Relaxed point defects in SbAsTe3 (C2/m)

Each is one defect in a periodic cell, named by the atoms that it adds and removes. Nearby atoms may have rearranged, and its site needn't be the most stable one. Unless it was free, the lattice is the bulk crystal's, which may come from another functional.

As in place of one Te atom (As11Sb10Te29, charge -1), relaxed in r2SCAN+rVV10:
50
Lattice="-1.5172 0 10.2323 7.3694 -10.3779 0.2278 7.3694 10.3779 0.2278" pbc="T T T"
Te 5.578 -4.152 0.59
Te 5.572 0.003 0.622
Te 5.579 4.154 0.591
Te 12.962 -2.079 0.807
Te 12.961 2.086 0.806
Sb 2.764 -4.117 1.57
Sb 2.56 0.005 1.552
Sb 2.766 4.125 1.57
Sb 10.135 -2.093 1.764
Sb 10.137 2.097 1.765
As 0.163 0.004 2.902
Te 7.405 -6.299 3.229
Te 7.404 6.306 3.231
Te 7.428 -2.088 3.271
Te 7.43 2.096 3.269
Te 3.573 -2.027 3.694
Te 3.573 2.036 3.695
Te 10.964 -4.165 3.912
Te 11.02 0.003 3.867
Te 10.963 4.173 3.912
As 1.009 -1.872 4.372
As 1.009 1.879 4.37
As 8.465 -4.215 4.693
As 8.528 0.003 4.684
As 8.465 4.219 4.696
As 4.728 -4.081 5.964
As 4.77 0.002 6.004
As 4.727 4.085 5.963
As 12.161 -2.08 6.234
As 12.155 2.087 6.233
Te 2.247 -4.116 6.784
Te 2.28 0.001 6.811
Te 2.246 4.12 6.782
Te 9.648 -2.075 6.991
Te 9.643 2.077 6.994
Te 5.815 -6.195 7.408
Te 5.833 -2.068 7.446
Te 5.832 2.07 7.446
Te 5.816 6.197 7.409
Te 13.223 0.003 7.675
Sb 3.124 -2.025 8.988
Sb 3.123 2.029 8.986
Sb 10.463 -4.182 9.113
Sb 10.462 4.184 9.112
Sb 10.488 0.002 9.168
Te 0.276 -2.077 9.878
Te 0.275 2.086 9.878
Te 7.653 -4.18 10.108
Te 7.667 0.003 10.104
Te 7.653 4.183 10.109

Te in place of one Sb atom (As20Sb19Te61, charge +1), relaxed in r2SCAN+rVV10:
100
Lattice="-14.7387 0 -0.4557 -5.8522 10.3779 -10.4601 -5.8522 -10.3779 -10.4601" pbc="T T T"
Te -20.855 0.008 -20.725
Te -23.677 0.004 -19.843
Te -19.044 -2.057 -18.029
Te -19.041 2.088 -18.029
Te -11.64 0.012 -17.821
Te -22.837 -2.083 -17.688
Te -22.833 2.081 -17.691
Te -15.46 -0.003 -17.464
As -17.967 -4.136 -16.535
As -17.942 0.007 -16.519
As -17.968 4.154 -16.537
As -10.588 -2.073 -16.295
As -10.582 2.099 -16.294
As -21.678 -4.17 -15.498
As -21.688 -0.011 -15.502
As -21.669 4.154 -15.492
As -14.33 -2.083 -15.31
As -14.333 2.071 -15.307
Te -16.819 -6.222 -14.365
Te -16.817 -2.071 -14.374
Te -16.821 2.082 -14.374
Te -16.82 6.231 -14.357
Te -9.439 -4.15 -14.151
Te -9.435 4.145 -14.16
Te -9.443 0 -14.138
Te -20.605 -6.261 -14.014
Te -20.603 -2.091 -14.005
Te -20.601 2.063 -14.002
Te -20.606 6.241 -14.004
Te -13.236 -4.159 -13.806
Te -13.228 -0.011 -13.819
Te -13.235 4.135 -13.802
Sb -15.894 -8.278 -12.258
Sb -15.894 8.277 -12.257
Sb -15.907 -4.137 -12.222
Sb -15.913 0.001 -12.228
Sb -15.909 4.136 -12.219
Sb -8.554 -6.229 -11.988
Sb -8.555 -2.076 -11.987
Sb -8.553 2.073 -11.985
Sb -8.557 6.227 -11.99
Te -18.767 -8.311 -11.326
Te -18.769 -4.157 -11.337
Te -18.762 -0.005 -11.339
Te -18.77 4.148 -11.337
Te -18.765 8.306 -11.324
Te -11.405 -6.232 -11.1
Te -11.405 -2.079 -11.099
Te -11.405 2.072 -11.096
Te -11.411 6.222 -11.096
Te -15.026 -6.214 -10.281
Te -15.033 -2.065 -10.274
Te -15.034 2.077 -10.269
Te -15.03 6.226 -10.28
Te -7.664 -8.309 -10.067
Te -7.666 8.31 -10.069
Te -7.663 -4.152 -10.05
Te -7.666 0.003 -10.046
Te -7.664 4.16 -10.049
Sb -17.876 -6.203 -9.381
Sb -17.886 -2.07 -9.381
Sb -17.888 2.074 -9.383
Sb -17.881 6.208 -9.38
Sb -10.526 -8.305 -9.155
Sb -10.523 -4.15 -9.152
Sb -10.528 8.304 -9.153
Sb -10.519 0.001 -9.149
Sb -10.522 4.15 -9.15
Te -13.194 -4.135 -7.572
Te -13.196 0.014 -7.565
Te -13.191 4.165 -7.57
Te -5.819 -6.219 -7.351
Te -5.826 -2.062 -7.347
Te -5.826 2.093 -7.35
Te -5.826 6.246 -7.347
Te -16.98 -4.154 -7.235
Te -16.988 -0.001 -7.231
Te -16.984 4.152 -7.234
Te -9.624 -6.228 -6.993
Te -9.615 -2.08 -7
Te -9.611 2.073 -6.999
Te -9.621 6.223 -6.991
As -12.104 -2.065 -6.069
As -12.102 2.081 -6.069
As -4.733 -4.14 -5.848
As -4.738 0.011 -5.846
As -4.737 4.161 -5.849
As -15.864 -2.079 -5.073
As -15.864 2.069 -5.08
As -8.491 -0.006 -4.867
As -8.48 4.156 -4.851
As -8.48 -4.169 -4.842
Te -10.968 0.003 -3.918
Te -3.612 -2.08 -3.698
Te -3.609 2.085 -3.696
Te -14.787 -0.007 -3.559
Te -7.385 -2.091 -3.351
Te -7.386 2.062 -3.356
Sb -2.705 -0.001 -1.549
Te -5.59 -0.007 -0.624
